Relaxed structures from a DFT study of Nb on Ga's site in InGaZnO4 (P2/m)

They can include metastable forms and reference structures, such as a clean host or a free molecule. Learned potentials proposed many of the starting structures, and made any amorphous part.

A periodic cell (Ga23In24NbO96Zn24, charge +2), relaxed in HSE06:
168
Lattice="-9.4983 3.2922 -8.6329 -2.0037 -9.8765 8.6329 -7.7547 6.5843 8.6329" pbc="T T T"
O -11.438 4.922 -5.434
O -8.628 3.292 -5.307
In -7.62 1.645 -4.308
In -10.468 -0.046 -4.195
In -10.471 3.335 -4.203
O -6.624 -0.007 -3.319
O -12.395 3.285 -3.306
O -9.527 -1.688 -3.166
O -9.547 1.646 -3.179
Zn -12.443 -0.008 -1.295
Zn -6.682 -0.011 -1.33
Ga -3.789 1.627 -1.255
Zn -12.449 3.294 -1.3
Zn -6.682 3.286 -1.326
Zn -12.45 6.594 -1.328
Ga -15.323 8.229 -1.259
Ga -9.544 -1.661 -1.212
Ga -9.544 1.638 -1.219
Ga -9.547 4.953 -1.222
O -10.457 -0.011 -1.077
O -10.458 3.296 -1.062
O -10.468 -3.303 -1.03
O -4.67 -0.054 -0.994
O -13.47 1.644 -0.954
O -7.696 -1.65 -0.919
O -7.695 1.635 -0.936
O -13.475 4.946 -0.935
O -9.54 -4.928 0.936
O -9.542 -1.64 0.922
O -9.544 1.634 0.903
O -3.796 1.642 0.943
O -15.298 4.923 0.925
O -9.54 4.937 0.919
O -15.304 8.228 0.948
O -12.538 -3.27 1.05
O -6.795 -3.293 1.046
O -12.538 0.005 1.02
O -6.794 0.001 1.041
O -12.547 3.286 1.022
O -6.783 3.283 1.03
O -12.553 6.587 1.037
O -1.055 -0.002 1.115
Ga -7.7 -4.94 1.247
O -3.768 -1.643 1.172
Ga -13.454 1.642 1.236
Ga -7.703 1.649 1.232
Ga -13.451 4.934 1.216
Zn -10.557 -3.281 1.331
Ga -13.455 -1.628 1.25
Ga -7.704 -1.643 1.253
Nb -1.949 -1.646 1.302
Zn -10.566 -0.002 1.333
Zn -10.564 3.286 1.276
Zn -10.484 -6.567 1.357
Zn -4.869 -3.356 1.364
Zn -4.87 0.069 1.366
Zn -16.232 6.561 1.361
O -7.7 -4.939 3.19
O -13.452 -1.637 3.192
O -7.704 -1.64 3.194
O -1.906 -1.646 3.208
O -13.457 1.631 3.179
O -7.704 1.646 3.178
O -13.462 4.935 3.164
O -7.683 4.934 3.153
O -13.462 8.247 3.178
O -10.606 -3.288 3.314
O -4.847 -3.278 3.34
O -10.616 0 3.312
O -4.85 -0.009 3.342
O -16.349 3.284 3.325
O -10.608 3.275 3.26
O -4.844 3.289 3.309
O -16.376 6.579 3.333
O -10.607 6.602 3.259
In -12.51 3.276 4.243
In -9.616 4.939 4.183
In -12.51 6.598 4.237
In -6.752 -6.584 4.328
In -9.621 -4.928 4.317
In -3.88 -4.943 4.335
In -12.501 -3.273 4.317
In -6.766 -3.295 4.326
In -15.378 -1.645 4.317
In -9.633 -1.64 4.326
In -12.506 0.004 4.334
In -6.772 0.008 4.329
In -15.378 1.638 4.331
In -9.635 1.647 4.286
In -3.881 1.651 4.331
In -6.749 3.292 4.286
In -15.365 4.924 4.328
In -3.935 -1.646 4.422
O -8.656 -6.583 5.318
O -2.903 -6.6 5.32
O -14.4 -3.293 5.32
O -8.659 -3.286 5.323
O -2.896 -3.284 5.326
O -14.404 -0.003 5.33
O -8.67 0.023 5.325
O -14.371 3.285 5.325
O -8.67 3.319 5.271
O -11.537 4.938 5.337
O -5.796 -8.262 5.441
O -5.807 -4.941 5.443
O -11.559 -1.635 5.449
O -17.316 1.622 5.449
O -11.548 1.68 5.448
O -5.82 1.66 5.445
O -11.541 -4.903 5.464
O -5.842 -1.642 5.462
Zn -8.689 3.273 7.202
Ga -11.57 4.938 7.183
Zn -8.686 6.602 7.202
Zn -2.943 -6.591 7.309
Zn -8.692 -3.287 7.309
Zn -14.448 0.005 7.316
Zn -8.699 0.006 7.311
Zn -14.44 3.293 7.309
Ga -5.804 -4.946 7.391
Ga -11.555 -1.629 7.391
Ga -5.822 -1.649 7.415
Ga -17.313 1.642 7.389
Ga -5.822 1.646 7.388
Ga -11.547 1.668 7.383
O -6.699 -6.609 7.584
O -12.472 -3.276 7.605
O -6.717 -3.304 7.593
O -18.253 -0.006 7.626
O -12.459 0.03 7.59
O -6.728 0.004 7.594
O -12.427 3.348 7.647
O -6.755 3.298 7.622
O -3.947 -8.268 7.749
O -3.961 -4.951 7.695
O -9.704 -4.94 7.709
O -15.49 -1.641 7.707
O -9.712 -1.637 7.703
O -15.47 1.653 7.706
O -9.701 1.685 7.754
O -9.764 4.937 7.762
O -5.792 -4.942 9.556
O -5.795 -1.651 9.551
O -11.543 -1.63 9.553
O -11.551 1.651 9.584
O -8.786 -3.293 9.668
O -14.547 0.003 9.662
O -8.786 -0.019 9.685
Ga -9.691 -4.942 9.836
O -8.808 3.293 9.753
Ga -3.976 -8.152 9.903
Zn -12.57 -3.281 9.901
Ga -9.703 -1.664 9.867
Ga -15.454 -1.642 9.859
Ga -9.726 1.568 9.907
Zn -6.82 -6.571 9.953
Zn -6.812 -3.298 9.953
Zn -12.578 -0.009 9.956
Zn -6.808 -0.015 9.971
O -9.704 -1.649 11.816
O -9.692 1.658 11.838
O -6.848 -3.295 11.942
O -12.614 0.009 11.945
In -8.75 -3.299 12.917
In -11.634 -1.645 12.914
In -8.753 -0.021 12.957
O -10.673 -3.319 13.903
O -7.827 -4.942 14.073

A periodic cell (Ga23In24NbO96Zn24, charge +2), relaxed in DD-r2SCAN (24.7% exact exchange):
168
Lattice="-9.4467 3.2725 -8.5453 -1.9887 -9.8174 8.5453 -7.7065 6.545 8.5453" pbc="T T T"
O -11.373 4.892 -5.373
O -8.582 3.273 -5.248
In -7.578 1.636 -4.256
In -10.41 -0.046 -4.14
In -10.413 3.316 -4.148
O -6.586 -0.007 -3.273
O -12.326 3.267 -3.258
O -9.473 -1.679 -3.122
O -9.492 1.637 -3.134
Zn -12.37 -0.007 -1.265
Zn -6.642 -0.01 -1.3
Zn -12.376 3.276 -1.271
Zn -6.642 3.268 -1.297
Zn -12.377 6.555 -1.299
Ga -9.491 -1.651 -1.186
Ga -9.491 1.629 -1.193
Ga -3.77 1.618 -1.227
Ga -9.494 4.925 -1.197
Ga -15.237 8.18 -1.231
O -10.396 -0.011 -1.056
O -10.409 -3.283 -1.008
O -4.644 -0.053 -0.971
O -10.397 3.278 -1.04
O -7.653 -1.64 -0.903
O -13.395 1.635 -0.939
O -7.652 1.626 -0.919
O -13.399 4.918 -0.919
O -9.482 -4.898 0.934
O -9.485 -1.629 0.921
O -9.487 1.625 0.903
O -3.771 1.632 0.942
O -15.208 4.892 0.924
O -9.483 4.909 0.921
O -15.216 8.179 0.946
O -6.757 -3.272 1.039
O -12.465 -3.248 1.044
O -12.465 0.006 1.013
O -6.755 0.001 1.034
O -12.475 3.267 1.017
O -6.744 3.264 1.024
O -12.482 6.549 1.032
O -1.043 0.005 1.104
Ga -7.653 -4.909 1.236
Ga -13.375 -1.617 1.239
Ga -7.658 -1.633 1.242
O -3.751 -1.632 1.163
Ga -13.375 1.632 1.225
Ga -7.657 1.64 1.221
Ga -13.371 4.906 1.206
Zn -10.426 -6.525 1.342
Zn -10.498 -3.26 1.317
Zn -4.842 -3.333 1.348
Nb -1.936 -1.636 1.292
Zn -10.507 -0.001 1.318
Zn -4.843 0.067 1.35
Zn -10.504 3.267 1.262
Zn -16.142 6.521 1.347
O -13.385 4.906 3.136
O -7.635 4.905 3.125
O -7.654 -4.909 3.163
O -13.373 -1.626 3.164
O -7.658 -1.63 3.166
O -1.895 -1.637 3.193
O -13.379 1.621 3.152
O -7.658 1.636 3.15
O -10.546 3.255 3.23
O -10.545 6.565 3.229
O -13.384 8.199 3.15
O -10.543 -3.268 3.284
O -4.816 -3.257 3.31
O -10.554 0 3.283
O -4.82 -0.009 3.313
O -16.253 3.265 3.296
O -4.814 3.269 3.279
O -16.281 6.54 3.304
In -9.56 4.91 4.144
In -9.578 1.637 4.249
In -12.436 3.257 4.207
In -6.708 3.273 4.25
In -12.437 6.56 4.2
In -6.712 -6.544 4.293
In -9.565 -4.898 4.281
In -3.857 -4.913 4.299
In -12.428 -3.253 4.28
In -6.725 -3.274 4.29
In -15.288 -1.635 4.282
In -9.576 -1.63 4.29
In -12.432 0.005 4.298
In -6.731 0.008 4.292
In -15.288 1.629 4.297
In -3.857 1.642 4.296
In -15.274 4.895 4.292
In -3.91 -1.635 4.389
O -8.619 3.3 5.227
O -2.885 -6.561 5.278
O -8.604 -6.543 5.275
O -14.315 -3.273 5.277
O -8.607 -3.266 5.28
O -2.879 -3.266 5.286
O -14.318 -0.003 5.289
O -8.619 0.024 5.282
O -14.284 3.266 5.283
O -11.469 4.909 5.291
O -5.762 -8.213 5.397
O -11.471 -4.871 5.42
O -5.772 -4.911 5.399
O -11.491 -1.624 5.404
O -5.809 -1.632 5.417
O -17.215 1.612 5.405
O -11.48 1.672 5.404
O -5.786 1.65 5.401
Zn -8.634 3.252 7.144
Ga -11.504 4.909 7.123
Zn -8.631 6.565 7.144
Zn -2.922 -6.55 7.25
Ga -5.77 -4.916 7.33
Zn -8.637 -3.267 7.25
Ga -11.488 -1.618 7.329
Zn -14.36 0.005 7.258
Zn -8.644 0.006 7.252
Ga -17.212 1.633 7.328
Ga -5.787 1.636 7.327
Ga -11.479 1.658 7.323
Zn -14.352 3.273 7.252
Ga -5.789 -1.639 7.353
O -6.658 -6.569 7.519
O -12.397 -3.256 7.539
O -6.676 -3.284 7.527
O -12.384 0.03 7.525
O -6.687 0.004 7.528
O -9.647 -4.91 7.638
O -3.938 -4.921 7.624
O -15.399 -1.631 7.636
O -9.655 -1.628 7.631
O -18.145 -0.005 7.561
O -15.379 1.643 7.634
O -12.351 3.328 7.582
O -6.713 3.278 7.556
O -3.922 -8.217 7.677
O -9.644 1.674 7.682
O -9.705 4.908 7.686
O -5.754 -4.913 9.468
O -11.471 -1.619 9.466
O -5.757 -1.641 9.463
O -11.478 1.643 9.495
O -8.732 -3.273 9.575
O -14.46 0.003 9.568
O -8.731 -0.02 9.591
Ga -9.629 -4.912 9.739
O -8.748 3.268 9.654
Ga -3.946 -8.102 9.805
Zn -12.496 -3.26 9.801
Ga -9.642 -1.654 9.769
Ga -15.361 -1.631 9.761
Ga -9.663 1.558 9.809
Zn -6.778 -6.532 9.852
Zn -6.771 -3.279 9.853
Zn -12.503 -0.007 9.855
Zn -6.766 -0.016 9.87
O -9.643 -1.639 11.701
O -9.63 1.649 11.724
O -6.803 -3.275 11.826
O -12.537 0.01 11.828
In -8.695 -3.279 12.794
In -11.563 -1.634 12.79
In -8.697 -0.021 12.833
O -10.607 -3.3 13.772
O -7.778 -4.912 13.942

A periodic cell (Ga23In24NbO96Zn24, charge +2), relaxed in r2SCAN:
168
Lattice="-9.5138 3.2959 -8.5977 -2.0024 -9.8877 8.5977 -7.7605 6.5918 8.5977" pbc="T T T"
O -11.455 4.927 -5.408
O -8.643 3.296 -5.287
In -7.632 1.648 -4.282
In -10.485 -0.045 -4.164
In -10.487 3.339 -4.172
O -6.632 -0.006 -3.286
O -12.415 3.292 -3.268
O -9.539 -1.692 -3.138
O -9.556 1.649 -3.148
Zn -12.459 -0.008 -1.269
Zn -6.688 -0.011 -1.305
Zn -12.465 3.299 -1.274
Zn -6.689 3.291 -1.302
Zn -12.466 6.602 -1.303
Ga -9.559 -1.663 -1.19
Ga -9.558 1.64 -1.197
Ga -3.796 1.628 -1.23
Ga -9.562 4.96 -1.202
Ga -15.348 8.239 -1.233
O -10.475 -0.011 -1.057
O -10.488 -3.305 -1.007
O -4.68 -0.056 -0.968
O -10.476 3.301 -1.041
O -7.705 -1.651 -0.905
O -13.487 1.646 -0.94
O -7.702 1.637 -0.921
O -13.493 4.954 -0.922
O -9.552 -4.934 0.937
O -9.555 -1.641 0.926
O -9.556 1.636 0.907
O -3.801 1.644 0.943
O -15.32 4.928 0.927
O -9.552 4.944 0.924
O -15.326 8.237 0.948
O -12.548 -3.273 1.046
O -6.797 -3.296 1.039
O -12.547 0.005 1.014
O -6.795 0 1.034
O -12.558 3.291 1.018
O -6.785 3.287 1.024
O -12.565 6.596 1.033
O -1.045 0.006 1.115
Ga -7.706 -4.945 1.239
Ga -13.469 -1.629 1.243
Ga -7.709 -1.645 1.245
O -3.779 -1.644 1.174
Ga -13.469 1.644 1.228
Ga -7.707 1.651 1.224
Ga -13.466 4.941 1.209
Zn -10.501 -6.573 1.347
Zn -10.571 -3.284 1.322
Nb -1.947 -1.648 1.302
Zn -10.58 -0.002 1.324
Zn -10.578 3.291 1.265
Zn -4.871 -3.355 1.351
Zn -4.873 0.066 1.353
Zn -16.258 6.569 1.352
O -7.688 4.94 3.14
O -7.707 -4.945 3.178
O -13.469 -1.637 3.181
O -7.712 -1.642 3.182
O -1.909 -1.648 3.222
O -13.474 1.632 3.168
O -7.711 1.647 3.165
O -10.621 3.277 3.241
O -13.481 4.941 3.152
O -10.62 6.612 3.24
O -13.48 8.259 3.166
O -10.617 -3.292 3.297
O -4.849 -3.28 3.322
O -10.629 -0.001 3.296
O -4.852 -0.009 3.326
O -16.368 3.288 3.31
O -4.847 3.293 3.293
O -16.397 6.587 3.319
In -12.524 3.28 4.231
In -9.628 4.945 4.166
In -12.525 6.607 4.225
In -6.759 -6.591 4.321
In -9.632 -4.934 4.306
In -3.884 -4.948 4.325
In -12.516 -3.276 4.306
In -6.772 -3.298 4.314
In -15.396 -1.646 4.31
In -9.643 -1.642 4.315
In -12.52 0.005 4.326
In -6.777 0.008 4.318
In -15.396 1.641 4.323
In -9.646 1.649 4.274
In -3.884 1.654 4.323
In -6.755 3.297 4.275
In -15.382 4.93 4.318
In -3.934 -1.647 4.414
O -8.666 -6.59 5.315
O -2.906 -6.608 5.317
O -14.416 -3.296 5.317
O -8.667 -3.289 5.318
O -2.901 -3.291 5.328
O -14.42 -0.003 5.329
O -8.679 0.024 5.321
O -14.385 3.289 5.322
O -8.681 3.325 5.261
O -11.55 4.944 5.322
O -5.801 -8.273 5.434
O -5.812 -4.945 5.435
O -11.571 -1.637 5.44
O -17.337 1.623 5.442
O -11.559 1.685 5.44
O -5.827 1.663 5.437
O -11.551 -4.905 5.456
O -5.848 -1.643 5.453
Zn -8.698 3.278 7.186
Ga -11.584 4.944 7.167
Zn -8.695 6.609 7.186
Zn -2.943 -6.598 7.297
Zn -8.698 -3.29 7.297
Zn -14.462 0.005 7.306
Zn -8.706 0.007 7.298
Zn -14.453 3.297 7.299
Ga -5.811 -4.951 7.378
Ga -5.83 -1.651 7.4
Ga -11.569 -1.629 7.377
Ga -17.335 1.645 7.378
Ga -5.831 1.648 7.376
Ga -11.56 1.671 7.373
O -6.709 -6.616 7.568
O -12.49 -3.279 7.591
O -6.728 -3.307 7.578
O -18.282 -0.005 7.615
O -12.476 0.031 7.575
O -6.739 0.003 7.579
O -6.77 3.302 7.61
O -12.442 3.355 7.638
O -3.944 -8.279 7.727
O -3.962 -4.957 7.675
O -9.711 -4.945 7.685
O -15.506 -1.642 7.684
O -9.719 -1.639 7.679
O -15.485 1.656 7.683
O -9.706 1.689 7.732
O -9.771 4.943 7.729
O -5.798 -4.948 9.524
O -5.801 -1.653 9.52
O -11.554 -1.629 9.52
O -11.561 1.653 9.548
O -8.788 -3.296 9.627
O -14.556 0.003 9.619
O -8.787 -0.019 9.644
O -8.804 3.29 9.718
Ga -9.695 -4.947 9.795
Ga -9.709 -1.665 9.824
Ga -15.468 -1.643 9.817
Ga -3.972 -8.161 9.862
Zn -6.825 -6.579 9.909
Zn -12.583 -3.283 9.856
Zn -6.818 -3.302 9.91
Zn -12.59 -0.007 9.912
Zn -6.814 -0.016 9.928
Ga -9.73 1.57 9.866
O -9.711 -1.65 11.769
O -9.699 1.661 11.794
O -6.85 -3.298 11.892
O -12.626 0.01 11.893
In -8.756 -3.302 12.872
In -11.644 -1.646 12.868
In -8.759 -0.021 12.912
O -10.682 -3.324 13.859
O -7.833 -4.947 14.031
